Relaxed structures: amorphous SiO2/HfO2 with an oxide layer of 75% Sn and 25% Ta

Each slab has the added oxide between SiO2 below and HfO2 above. Learned potentials melted, quenched and relaxed it. DFT then relaxed only its middle, for up to 12 steps.

A slab (Hf24O113Si24Sn6Ta2), relaxed in r2SCAN:
169
Lattice="10.5 0 0 0 10.5 0 0 0 29" pbc="T T F"
O 6.755 5.609 5.098
O 3.919 6.022 5.088
O 9.316 6.219 5.106
O 10.026 8.776 5.105
O 8.464 3.611 5.273
O 1.366 6.71 5.271
O 8.96 0.891 5.487
Si 8.218 5.173 5.672
Si 10.4 7.28 5.673
O 2.693 2.35 5.785
O 5.055 3.831 5.839
Si 5.292 5.45 5.772
O 0.951 0.298 5.952
Si 9.948 10.167 5.955
Si 2.692 6.386 6.123
Si 8.991 2.382 6.192
O 4.995 1.237 6.48
Si 4.161 2.634 6.457
O 0.071 2.704 6.464
Si 1.38 1.749 6.551
O 3.12 7.67 7.017
O 5.401 6.365 7.139
O 5.299 9.043 7.091
O 2.547 5.173 7.216
O 8.339 5.241 7.291
O 10.437 7.407 7.303
O 8.08 2.36 7.546
O 9.418 9.768 7.453
Si 5.199 0.071 7.606
Si 4.609 7.704 7.674
O 3.86 3.095 7.979
O 1.715 1.569 8.114
O 6.625 0.3 8.313
Si 9.597 8.398 8.303
Si 3.162 4.442 8.544
O 3.906 0.121 8.584
O 8.208 7.57 8.572
Si 8.342 5.941 8.732
Si 7.414 1.601 8.806
Si 2.592 0.787 9.26
O 4.693 7.786 9.275
O 6.37 2.7 9.394
O 1.81 4.339 9.421
O 9.79 5.519 9.4
O 4.196 5.295 9.456
O 7.141 5.272 9.579
O 10.061 8.82 9.739
O 1.815 10.036 9.949
O 8.416 1.204 10.043
O 10.275 2.934 9.972
Si 0.337 4.455 10.033
Si 6.733 3.918 10.384
Si 4.568 6.61 10.376
O 2.925 1.793 10.494
Si 0.675 9.255 10.778
Si 9.145 2.344 10.958
O 8.058 3.506 11.256
O 5.551 4.104 11.45
O 5.784 6.699 11.439
O 3.342 6.915 11.36
O 1.059 7.849 11.445
O 0.453 4.805 11.611
O 0.059 10.134 11.96
Si 3.04 2.083 12.087
O 9.745 1.956 12.418
O 2.748 3.666 12.377
Si 2.244 7.362 12.399
O 4.517 1.654 12.58
Si 1.468 4.564 12.836
O 1.857 1.28 12.921
Sn 5.962 5.377 12.903
Si 0.277 0.825 13.022
O 1.909 6.06 13.3
O 7.54 6.474 13.48
O 2.477 8.472 13.568
O 6.656 3.607 13.79
Sn 5.724 1.609 14.127
O 0.777 3.97 14.133
O 10.389 0.338 14.501
O 4.859 5.495 14.591
O 7.606 1.402 14.812
O 9.944 7.94 14.8
O 4.757 0.051 14.935
Ta 8.454 6.809 15.026
Sn 8.127 3.372 15.113
Sn 1.384 8.067 15.155
O 9.153 5.118 15.29
O 4.491 2.602 15.419
Sn 3.188 0.798 15.831
O 1.806 2.133 15.907
O 9.71 2.679 16.061
Hf 1.026 3.867 16.077
Ta 4.766 4.35 16.07
Sn 9.379 0.641 16.217
O 1.466 6.429 16.208
O 1.968 9.652 16.163
O 7.148 6.744 16.328
O 6.731 3.622 16.54
O 3.016 4.45 16.599
O 8.193 9.612 16.662
O 0.214 0.577 17.808
O 3.3 0.652 17.804
O 8.329 1.405 17.922
O 0.443 4.691 17.963
O 5.215 4.902 17.956
O 0.369 8.211 18.107
O 5.655 8.302 18.083
O 5.886 1.141 18.244
O 2.895 8.076 18.223
Hf 1.506 6.504 18.254
Hf 6.725 6.456 18.286
Hf 7.05 9.883 18.325
Hf 1.819 9.818 18.364
Hf 7.065 2.904 18.51
O 8.007 4.91 18.683
O 8.039 7.757 18.908
O 3.276 2.84 19.528
Hf 4.33 1.138 19.578
Hf 9.744 1.207 19.561
Hf 9.791 4.449 19.645
O 2.919 6.005 19.606
Hf 4.365 8.236 19.643
Hf 4.192 4.524 19.736
Hf 9.687 8.354 19.716
O 8.492 10.07 19.748
O 8.499 2.824 19.919
O 3.172 9.943 19.945
O 0.157 6.405 20.011
O 0.464 2.848 20.105
O 5.771 2.993 20.089
O 5.617 6.438 20.078
O 5.714 9.841 20.118
O 0.531 9.961 20.109
O 4.551 1.148 21.767
O 9.801 1.153 21.765
O 4.555 4.649 21.768
O 9.804 4.654 21.766
O 9.808 8.146 21.768
O 4.556 8.154 21.77
O 1.826 1.148 21.961
O 7.075 1.149 21.964
O 1.829 4.649 21.963
O 7.079 4.65 21.962
O 1.834 8.148 21.961
O 7.082 8.147 21.963
Hf 0.712 2.899 22.248
Hf 0.714 9.897 22.248
Hf 5.961 2.899 22.251
Hf 0.714 6.399 22.252
Hf 5.965 6.398 22.252
Hf 5.962 9.897 22.252
Hf 3.297 1.147 23.35
Hf 8.546 1.149 23.349
Hf 3.297 4.646 23.351
Hf 8.549 4.649 23.351
Hf 3.3 8.147 23.353
Hf 8.551 8.148 23.352
O 4.588 2.898 23.72
O 9.839 2.901 23.717
O 4.592 6.396 23.721
O 9.842 6.398 23.723
O 4.592 9.899 23.725
O 9.841 9.901 23.716
O 2.148 2.896 23.777
O 7.398 2.9 23.779
O 2.151 6.399 23.781
O 7.402 6.398 23.78
O 2.149 9.896 23.777
O 7.4 9.897 23.778

A slab (Hf24O113Si24Sn6Ta2), relaxed in r2SCAN:
169
Lattice="10.5 0 0 0 10.5 0 0 0 30" pbc="T T F"
O 10.116 6.56 5.539
O 10.09 9.16 5.469
O 9.346 1.275 5.553
O 9.196 4.045 5.685
O 2.081 8.043 5.778
Si 0.441 7.893 6.05
O 7.469 5.895 6.219
Si 9.2 10.285 6.245
Si 9.087 5.543 6.33
O 7.614 9.796 6.341
O 4.703 9.292 6.369
O 5.853 1.203 6.535
Si 9.341 2.633 6.474
O 4.55 5.86 6.526
Si 3.198 8.731 6.851
Si 6.062 10.117 6.88
O 5.995 3.833 6.996
Si 6.083 5.442 6.992
O 0.166 2.857 7.376
O 2.293 9.936 7.445
Si 6.465 2.39 7.478
O 8.076 2.392 7.454
Si 3.392 6.002 7.727
O 0.282 7.858 7.692
O 10.027 10.475 7.65
O 1.754 5.787 7.793
O 9.614 5.577 7.907
O 3.493 7.612 8.004
Si 1.002 10.329 8.345
O 6.267 6.156 8.435
Si 0.398 6.431 8.502
O 6.15 9.936 8.497
O 3.85 4.76 8.697
O 1.461 1.271 8.926
Si 0.568 2.601 8.918
O 6.029 2.026 8.996
O 1.504 3.768 9.526
Si 6.37 0.571 9.639
O 0.811 9.488 9.728
O 9.77 2.442 9.843
Si 2.928 4.373 10.02
Si 6.591 6.067 10.024
O 0.307 6.639 10.056
O 7.908 0.53 10.177
O 8.014 5.41 10.567
O 2.675 5.812 10.712
Si 8.682 1.814 10.826
O 6.434 7.505 10.765
O 5.359 0.384 10.878
O 5.742 4.915 10.87
O 7.503 2.86 11.104
O 3.436 3.454 11.253
Si 1.39 6.588 11.254
Si 1.024 9.362 11.307
Si 7.162 4.354 11.542
O 1.951 8.065 11.616
O 1.778 0.152 11.903
O 10.143 9.087 12.096
O 9.405 1.447 12.222
Si 5.542 0.129 12.447
Si 6.655 7.707 12.379
O 0.565 5.971 12.483
O 6.205 9.216 12.71
O 8.22 7.481 12.805
Si 3.315 3.54 12.879
O 7.295 4.391 13.147
O 4.111 0.324 13.165
Si 2.521 0.7 13.204
O 6.542 1.189 13.241
O 2.345 2.303 13.33
O 5.73 6.744 13.264
Si 9.391 8.441 13.38
O 4.765 3.161 13.505
O 2.823 4.877 13.607
Sn 8.591 0.991 13.916
O 8.66 9.596 14.221
Sn 1.34 6.027 14.263
O 10.483 7.829 14.474
O 1.919 0.121 14.599
Sn 6.35 5.443 14.592
Ta 5.681 2.196 14.888
O 9.966 1.584 15.23
O 2.399 7.354 15.363
O 7.332 1.322 15.583
O 7.884 6.123 15.578
O 6.18 3.74 15.694
O 0.404 5.31 15.78
O 4.762 5.961 15.763
O 4.367 1.379 15.891
Sn 2.414 1.149 16.227
Hf 0.603 8.551 16.392
Hf 9.213 5.517 16.798
Ta 3.651 6.939 16.821
Hf 8.976 1.419 16.898
O 9.634 9.898 16.994
O 9.008 3.49 17.141
O 2.172 2.815 17.154
O 4.737 8.397 17.23
O 1.892 10.034 17.17
O 9.796 7.45 17.515
O 1.943 7.67 17.75
O 3.516 5.66 18.372
O 7.481 0.002 18.552
O 10.046 1.674 18.583
O 8.143 5.41 18.63
O 3.923 0.122 18.766
Hf 9.06 9 18.83
Hf 5.639 9.394 18.813
Hf 2.419 3.779 18.861
O 0.436 4.72 18.932
Hf 2.401 9.138 19.129
Sn 9.123 3.599 19.242
O 7.294 2.744 19.327
O 7.112 8.046 19.26
O 0.459 9.632 19.319
O 4.144 3.046 19.549
O 4.359 8.209 19.835
O 1.872 2.203 20.062
O 9.421 7.487 20.223
Hf 7.595 6.344 20.265
Sn 0.308 0.971 20.351
Hf 7.572 1.152 20.356
Hf 3.8 1.325 20.373
Hf 0.469 6.224 20.37
Hf 3.87 6.339 20.356
O 2.022 7.491 20.372
O 5.717 0.162 20.675
O 5.723 5.581 20.728
O 2.3 4.991 20.794
O 9.065 10.246 20.765
O 9.341 2.335 20.872
O 9.183 5.031 20.897
O 2.294 10.374 20.87
O 0.459 1.018 22.481
O 3.97 1.012 22.486
O 7.47 1.017 22.483
O 0.454 6.265 22.479
O 3.969 6.262 22.48
O 7.458 6.268 22.482
O 0.459 3.742 22.672
O 3.962 3.736 22.67
O 7.46 3.741 22.674
O 0.464 8.992 22.668
O 3.967 8.989 22.674
O 7.465 8.99 22.679
Hf 2.211 4.855 22.96
Hf 5.711 4.859 22.965
Hf 9.208 4.86 22.963
Hf 2.215 10.108 22.965
Hf 5.718 10.108 22.968
Hf 9.215 10.112 22.965
Hf 0.46 2.275 24.064
Hf 3.963 2.274 24.065
Hf 7.462 2.274 24.065
Hf 0.461 7.525 24.059
Hf 3.964 7.522 24.062
Hf 7.464 7.522 24.066
O 2.212 0.983 24.432
O 5.719 0.984 24.437
O 9.215 0.984 24.439
O 2.212 6.232 24.424
O 5.713 6.233 24.438
O 9.209 6.234 24.434
O 2.211 3.424 24.49
O 5.708 3.425 24.494
O 9.21 3.426 24.492
O 2.212 8.672 24.49
O 5.712 8.674 24.495
O 9.218 8.675 24.492

A slab (Hf24O113Si24Sn6Ta2), relaxed in r2SCAN:
169
Lattice="10.5 0 0 0 10.5 0 0 0 29" pbc="T T F"
O 8.869 8.301 5.111
O 10.175 5.834 5.232
O 0.759 0.532 5.368
O 0.396 3.266 5.414
O 6.502 7.397 5.358
O 6.655 10.052 5.361
O 6.299 2.237 5.497
O 8.28 4 5.512
O 0.887 8.255 5.673
Si 10.03 7.358 5.799
Si 7.415 8.677 5.755
Si 9.808 4.388 5.907
O 5.803 4.938 5.91
Si 6.811 3.659 6.104
Si 0.844 1.93 6.219
Si 6.358 0.833 6.342
Si 0.954 9.727 6.354
Si 6.037 6.415 6.553
O 2.39 1.992 6.782
O 2.43 9.941 7.022
O 4.859 0.7 7.058
O 7.738 0.859 7.241
O 4.779 7.23 7.195
O 10.222 1.77 7.419
O 9.678 7.114 7.362
O 7.6 8.695 7.398
O 10.159 9.803 7.376
Si 3.263 0.778 7.492
O 9.866 4.404 7.521
O 6.827 3.411 7.7
O 7.197 6.24 7.712
Si 9.21 0.554 7.888
Si 8.287 7.394 8.13
O 2.878 5.903 8.263
O 4.265 3.652 8.519
Si 3.914 7.117 8.538
Si 10.243 4.033 8.998
Si 2.977 4.41 9.023
O 3.156 0.906 9.097
O 1.378 3.781 9.092
Si 7.175 3.388 9.249
O 3.118 8.354 9.216
O 9.055 0.309 9.476
O 8.832 3.204 9.467
O 5.046 6.704 9.636
O 8.67 7.631 9.7
O 6.517 2.019 9.815
O 10.012 5.249 10.057
O 6.476 4.556 10.182
Si 5.09 5.365 10.542
O 0.813 7.955 10.464
O 3.559 4.756 10.585
Si 2.353 8.428 10.646
Si 3.105 0.841 10.69
Si 9.761 7.827 10.913
Si 8.936 0.25 11.074
O 2.406 9.956 11.156
O 4.634 0.88 11.294
Si 6.146 1.455 11.251
O 2.102 1.973 11.309
O 7.39 0.435 11.598
Si 9.8 5.019 11.634
O 9.358 9.261 11.636
O 9.935 1.397 11.69
O 3.111 7.554 11.791
O 9.678 6.606 12.038
Si 0.742 2.299 12.12
O 0.438 3.916 12.086
O 5.271 5.979 12.073
O 8.497 4.268 12.302
O 6.227 2.603 12.432
Si 4.335 7.111 12.742
O 5.254 8.454 13.176
Ta 7.356 3.55 13.593
O 1.045 1.897 13.666
O 6.843 5.175 14.241
O 3.787 6.63 14.185
O 4.351 0.337 14.495
O 10.454 7.899 14.474
O 7.489 10.431 14.519
Ta 5.679 9.495 14.666
O 8.708 2.779 14.761
Sn 9.103 9.186 15.002
O 6.123 2.557 15.197
O 7.385 8.067 15.165
Sn 0.356 2.094 15.429
O 9.611 0.556 15.752
Sn 7.375 6.219 15.823
O 1.996 5.364 15.865
Sn 4.319 1.668 15.999
Hf 7.62 1.497 16.052
O 2.334 2.337 16.058
O 9.209 5.529 16.128
Hf 3.715 6.782 16.11
Hf 0.526 6.867 16.089
O 4.925 8.497 16.078
O 5.976 0.3 16.428
O 5.574 5.759 16.523
O 2.127 7.84 16.603
O 9.598 8.44 16.887
O 0.163 3.298 17.046
O 4.272 3.28 17.303
Hf 2.251 4.026 17.344
O 7.442 3.255 17.701
O 4.023 0.67 17.894
O 7.83 0.674 17.989
O 0.455 5.728 18.03
O 7.548 5.805 18.049
Hf 9.233 4.476 18.075
O 3.632 5.559 18.071
O 0.294 0.362 18.184
Hf 5.684 4.536 18.217
Hf 5.614 9.777 18.206
Sn 9.245 9.652 18.468
O 7.333 8.708 18.658
O 4.745 8.17 18.792
O 2.153 2.852 19.089
O 9.339 2.913 19.475
Hf 0.565 1.597 19.616
Hf 3.849 1.716 19.573
Hf 7.537 1.9 19.586
O 5.657 2.93 19.603
O 2.057 8.044 19.604
Sn 0.549 6.799 19.735
Hf 3.611 6.865 19.682
Hf 7.592 6.985 19.668
O 9.472 8.04 19.686
O 5.705 0.347 19.971
O 9.167 5.571 20.032
O 5.744 5.758 19.969
O 9.096 0.399 20.168
O 2.259 0.557 20.194
O 2.086 5.489 20.23
O 0.427 1.535 21.755
O 3.93 1.53 21.755
O 7.435 1.534 21.759
O 0.43 6.785 21.767
O 3.933 6.78 21.764
O 7.438 6.783 21.763
O 3.935 9.503 21.949
O 0.434 4.258 21.963
O 3.93 4.254 21.953
O 7.435 4.257 21.958
O 0.434 9.505 21.955
O 7.439 9.505 21.953
Hf 2.185 0.12 22.235
Hf 5.686 0.121 22.238
Hf 9.186 0.124 22.241
Hf 5.683 5.371 22.244
Hf 2.183 5.372 22.251
Hf 9.184 5.374 22.252
Hf 0.432 2.783 23.345
Hf 3.931 2.783 23.34
Hf 7.433 2.785 23.345
Hf 3.936 8.037 23.345
Hf 7.437 8.037 23.346
Hf 0.435 8.039 23.35
O 2.18 1.489 23.706
O 5.682 1.49 23.711
O 9.182 1.492 23.716
O 2.185 6.744 23.721
O 5.688 6.741 23.716
O 9.184 6.744 23.725
O 2.184 3.931 23.778
O 5.679 3.931 23.768
O 9.182 3.934 23.777
O 2.188 9.186 23.768
O 5.686 9.183 23.767
O 9.186 9.188 23.773

A slab (Hf24O113Si24Sn6Ta2), relaxed in r2SCAN:
169
Lattice="10.5 0 0 0 10.5 0 0 0 29" pbc="T T F"
O 4.819 0.511 5.134
O 2.461 5.691 5.298
O 5.513 8.206 5.286
O 7.657 6.452 5.439
O 1.726 8.403 5.401
O 7.354 10.024 5.402
O 10.147 10.12 5.374
O 2.208 0.648 5.462
O 3.628 3.132 5.488
O 5.112 5.533 5.474
O 10.402 6.494 5.668
Si 5.764 9.775 5.729
Si 3.611 1.467 5.811
Si 3.704 4.766 5.9
Si 6.106 6.777 5.878
Si 1.471 6.856 5.935
Si 1.202 9.896 5.88
Si 8.765 9.824 6.218
Si 8.962 6.721 6.41
O 8.879 8.307 6.815
O 5.441 9.821 7.336
O 8.666 0.412 7.408
O 3.866 1.414 7.411
O 3.632 4.993 7.521
O 1.766 6.825 7.544
O 6.324 6.992 7.483
O 1.096 9.805 7.485
O 8.414 3.063 7.556
O 8.94 5.704 7.689
Si 5.03 0.634 8.228
Si 7.987 1.631 8.205
O 6.371 1.542 8.278
Si 3.048 6.274 8.366
Si 8.961 4.293 8.486
O 4.09 7.516 8.564
O 0.04 3.918 8.847
Si 5.612 7.083 8.913
Si 0.977 10.217 9.041
O 0.644 1.305 9.174
O 5.657 5.596 9.542
O 7.885 4.359 9.646
O 4.694 0.475 9.779
O 8.392 1.496 9.787
O 10.454 9.199 9.825
O 2.386 9.963 9.775
Si 0.652 2.785 9.878
O 2.659 5.8 9.852
O 6.179 8.102 10.033
O 2.129 3.135 10.39
Si 6.575 4.665 10.554
Si 3.55 10.403 10.76
Si 8.648 2.14 11.243
O 10.144 2.735 11.171
O 5.211 3.911 11.233
Sn 3.264 4.52 11.19
Si 10.492 8.463 11.279
O 9.781 6.968 11.422
Si 5.797 8.647 11.514
O 7.428 3.182 11.632
O 7.168 5.715 11.635
O 4.28 9.207 11.567
O 1.512 8.308 11.79
O 6.96 9.697 11.85
O 3.068 0.964 11.883
O 9.597 9.333 12.309
O 8.515 1.143 12.509
O 3.003 5.832 12.71
O 5.697 7.55 12.716
Si 8.243 10.066 12.761
Si 9.479 6.338 12.89
O 3.37 3.398 13.037
Si 6.665 6.313 13.033
O 9.503 4.717 13.098
Si 3.577 1.778 13.177
Sn 6.323 3.172 13.275
O 5.178 1.599 13.386
Sn 2.089 7.452 13.466
O 8.088 6.835 13.638
O 5.795 5.113 13.757
O 0.25 6.683 13.923
O 7.921 9.76 14.293
O 2.731 1.327 14.484
O 1.6 9.095 14.461
Hf 3.579 4.871 14.641
O 7.509 3.088 14.778
Sn 10.362 4.681 14.893
O 3.447 6.896 15.024
O 1.78 4.491 15.153
Ta 2.46 10.293 15.561
O 4.114 9.651 15.75
O 9.909 3.12 15.975
O 4.62 4.113 16.113
Ta 7.762 9.22 16.132
O 6.239 8.077 16.178
O 6.652 0.485 16.338
Sn 8.113 1.995 16.261
O 9.283 8.186 16.326
O 9.279 0.341 16.508
O 9.939 5.619 16.611
Hf 4.319 7.787 16.783
O 2.166 8.176 17.228
O 1.802 0.176 17.259
Sn 0.216 7.394 17.489
O 6.646 2.526 17.828
O 6.896 5.544 17.797
Hf 5.434 4.276 17.915
O 9.158 2.383 18.035
Hf 0.007 4.101 18.002
Hf 10.494 0.774 18.144
O 1.234 2.502 18.08
O 1.294 5.751 18.137
O 4.207 6.249 18.082
O 7.466 9.468 18.13
Hf 5.701 0.348 18.186
O 4.349 9.199 18.392
O 4.079 1.414 18.502
O 0.139 9.224 18.631
O 9.362 7.163 19.036
Hf 2.375 9.338 19.056
O 3.951 4.029 19.298
Hf 2.69 2.41 19.488
O 9.207 4.317 19.479
Hf 2.752 5.745 19.48
Hf 7.837 5.881 19.484
Hf 7.902 2.43 19.588
Hf 8.631 9.055 19.642
O 9.208 0.583 19.724
O 1.63 0.596 19.903
O 6.571 0.824 19.935
O 1.513 4.128 20.015
O 6.675 4.094 20.008
O 1.955 7.62 19.96
O 7.048 7.665 20.08
O 2.752 2.369 21.627
O 8.005 2.369 21.644
O 2.748 5.868 21.626
O 8 5.873 21.644
O 2.753 9.382 21.628
O 8.009 9.379 21.645
O 0.223 2.369 21.831
O 5.479 2.371 21.837
O 0.22 5.868 21.827
O 5.474 5.873 21.83
O 0.225 9.371 21.832
O 5.48 9.374 21.836
Hf 1.34 0.621 22.113
Hf 6.594 0.622 22.13
Hf 1.336 4.119 22.11
Hf 6.59 4.122 22.126
Hf 1.335 7.62 22.109
Hf 6.589 7.622 22.127
Hf 3.999 2.371 23.217
Hf 9.257 2.367 23.227
Hf 3.998 5.871 23.215
Hf 9.254 5.867 23.226
Hf 4.002 9.374 23.215
Hf 9.259 9.369 23.227
O 2.709 0.626 23.588
O 5.149 0.621 23.649
O 7.963 0.621 23.606
O 10.406 0.618 23.648
O 2.705 4.122 23.584
O 5.145 4.124 23.645
O 7.959 4.12 23.6
O 10.402 4.118 23.645
O 2.706 7.623 23.578
O 5.144 7.622 23.646
O 7.959 7.622 23.601
O 10.402 7.615 23.642

A slab (Hf24O113Si24Sn6Ta2), relaxed in r2SCAN:
169
Lattice="10.5 0 0 0 10.5 0 0 0 29" pbc="T T F"
O 3.666 2.724 5.144
O 3.032 5.545 5.067
O 1.016 7.548 5.101
O 10.329 9.98 5.292
O 8.821 7.913 5.368
O 4.324 0.111 5.528
O 6.169 8.656 5.492
O 1.853 0.997 5.675
O 6.963 6.157 5.732
Si 2.386 6.914 5.749
O 3.54 8.05 5.729
O 9.912 2.078 5.788
Si 3.625 4.202 5.833
Si 10.304 8.427 5.77
Si 3.38 1.358 5.995
Si 7.364 7.682 6.035
Si 0.332 0.782 6.111
Si 4.714 9.126 6.073
O 7.902 3.769 6.22
O 5.187 4.408 6.201
O 10.488 4.592 6.512
Si 6.7 4.818 6.578
Si 9.413 3.357 6.656
O 2.556 3.998 7.057
O 1.871 6.428 7.232
O 10.494 8.426 7.4
Si 1.29 4.928 7.468
O 3.558 1.579 7.602
O 7.48 7.823 7.635
O 0.295 0.471 7.714
O 4.841 9.188 7.674
O 9.469 2.91 8.216
O 6.757 5.049 8.189
Si 10.331 9.633 8.49
O 4.723 3.605 8.816
O 8.759 9.619 8.945
Si 4.137 2.131 8.96
O 0.966 4.502 8.976
Si 7.583 8.521 9.129
Si 4.928 9.891 9.129
O 5.224 0.983 9.297
Si 5.981 4.398 9.434
Si 10.274 3.518 9.508
O 6.259 9.223 9.701
O 0.61 9.495 9.883
O 3.558 9.578 9.924
O 2.953 2.29 9.995
O 5.321 5.606 10.259
O 6.879 3.475 10.438
O 9.403 4.577 10.366
O 0.409 2.381 10.485
O 7.815 7.587 10.473
O 10.446 7.118 10.594
Si 1.874 2.085 11.143
Si 0.459 8.537 11.197
Si 9.933 5.764 11.327
Si 2.982 9.7 11.443
O 2.143 0.593 11.695
Si 5.011 5.536 11.844
O 1.977 8.47 11.752
O 6.125 1.506 12.005
Si 6.621 3.04 12.01
O 3.417 5.718 12.025
Si 7.53 7.201 12.028
O 0.718 5.314 12.167
O 2.246 3.236 12.266
O 8.683 6.092 12.303
O 6.029 6.689 12.372
O 9.981 9.071 12.373
O 4.237 9.567 12.431
O 5.443 4.098 12.47
Si 2.174 4.874 12.635
O 7.881 3.149 13.026
Sn 5.176 0.475 13.351
O 7.656 8.155 13.409
O 0.817 1.724 14.057
O 3.972 1.759 14.055
O 2.28 4.821 14.217
Sn 9.344 9.157 14.245
Hf 2.454 2.769 14.577
O 6.049 10.129 14.814
Sn 8.026 3.37 14.98
O 5.326 6.058 14.961
O 8.628 0.375 15.089
O 8.148 5.273 15.141
Sn 7.135 6.911 15.127
O 0.274 9.506 15.62
O 8.928 7.819 15.713
Sn 0.165 1.053 15.775
O 6.568 2.407 15.941
O 3.574 3.832 16.043
O 9.598 2.857 16.065
Ta 4.038 5.666 16.282
Hf 6.917 0.392 16.383
O 1.978 1.934 16.392
O 2.997 7.26 16.415
O 6.357 7.978 16.554
Hf 9.839 8.453 17.549
O 5.368 5.1 17.638
O 10.4 1.014 17.756
O 8.044 9.681 17.776
O 5.472 10.176 17.783
O 7.858 1.708 17.93
Hf 2.786 3.104 17.87
O 1.194 9.399 17.949
O 4.606 2.196 18.012
O 8.057 4.283 17.991
O 2.945 5.291 17.981
O 0.899 3.814 18.13
Hf 9.625 2.953 18.255
Hf 6.343 3.09 18.27
O 0.529 6.94 18.271
Sn 2.583 8.036 18.281
O 8.298 7.293 18.435
Ta 6.441 8.286 18.417
O 4.569 7.685 18.496
O 2.585 1.525 19.232
Hf 0.978 0.315 19.434
Hf 4.552 0.588 19.396
Hf 1.239 5.401 19.432
Hf 8.137 0.429 19.544
Hf 7.959 5.604 19.505
Hf 4.465 5.781 19.512
O 6.298 1.618 19.802
O 6.32 6.816 19.767
O 9.764 9.524 19.818
O 2.917 9.596 19.822
O 9.729 1.737 19.916
O 6.278 4.315 19.927
O 9.783 4.602 19.9
O 2.677 6.832 19.922
O 2.935 4.161 19.992
O 6.478 9.519 19.965
O 1.071 0.186 21.593
O 4.578 0.188 21.588
O 8.081 0.182 21.597
O 1.067 5.433 21.594
O 4.577 5.433 21.59
O 8.073 5.432 21.593
O 1.071 2.909 21.782
O 4.574 2.911 21.783
O 8.072 2.904 21.782
O 1.076 8.161 21.785
O 4.58 8.163 21.773
O 8.082 8.158 21.785
Hf 2.822 4.029 22.075
Hf 6.326 4.029 22.077
Hf 9.821 4.028 22.075
Hf 2.829 9.28 22.071
Hf 6.332 9.28 22.072
Hf 9.828 9.281 22.082
Hf 1.074 1.444 23.174
Hf 4.576 1.446 23.172
Hf 8.074 1.444 23.178
Hf 1.072 6.695 23.174
Hf 4.575 6.698 23.167
Hf 8.075 6.693 23.175
O 2.83 0.156 23.539
O 6.326 0.157 23.541
O 2.823 5.408 23.539
O 6.326 5.407 23.546
O 9.823 5.404 23.546
O 9.829 0.155 23.554
O 2.823 2.597 23.602
O 6.323 2.598 23.607
O 9.822 2.596 23.603
O 2.829 7.847 23.596
O 6.324 7.848 23.597
O 9.825 7.846 23.61
